Hexagonal SrIn2N2 from first principles

The starting structure is a guess, made by putting other elements into another crystal's structure, and relaxing or resizing it with learned potentials.

The geometry is from r2SCAN (our DFT code, 500 eV cutoff) under symmetry constraints. Single-point runs followed with the hybrid HSE06 (our DFT code). Values from PBEsol (our DFT code) follow a separate relaxation.

Computing times, on virtual CPUs of a shared AMD EPYC server
Method | k-points | One run
r2SCAN (our DFT code) | 8×8×2 | 29 s on 1 CPU
r2SCAN (VASP) | 8×8×2 | not given
PBEsol (our DFT code) | 8×8×2 | 24 s on 1 CPU
r2SCAN+D3(BJ)+SOC (our DFT code) | 8×8×2 | 54 s on 1 CPU
HSE06 (our DFT code) | 5×5×1 | 31 s on 1 CPU
One run is the wall time to compute the 10-atom cell from scratch, at fixed geometry with those k-points, plus any analysis of its bands, orbitals and charges, which differs between methods.

The crystal is hexagonal (P63/mmc). Its primitive cell in fractional coordinates:
a, b, c = 3.509, 3.509, 16.484 Å; α, β, γ = 90°, 90°, 120°
N 0.3333 0.6667 0.6019
N 0.6667 0.3333 0.3981
N 0.6667 0.3333 0.1019
N 0.3333 0.6667 0.8981
Sr 0 0 0
Sr 0 0 0.5
In 0.3333 0.6667 0.1652
In 0.6667 0.3333 0.8348
In 0.6667 0.3333 0.6652
In 0.3333 0.6667 0.3348

Sr has 6 N at 2.63 Å; In has 3 N at 2.28 Å.

Band gap (eV): r2SCAN gives 0.62, HSE06 gives 1.12, PBEsol gives 0.31
Formation energy (eV/atom): r2SCAN gives −0.463, PBEsol gives −0.379
Volume per atom (Å³): r2SCAN gives 17.58, PBEsol gives 17.25
Bulk modulus (GPa): PBEsol gives 98
Harmonic-mean electron mass (m_e): r2SCAN gives 0.105, PBEsol gives 0.069
Harmonic-mean hole mass (m_e): r2SCAN gives 0.20, PBEsol gives 0.11

In r2SCAN the gap is direct; the valence edge is mainly N p; the conduction edge is mainly N s and In s.

At 0 K, PBEsol finds no imaginary vibration at the zone centre.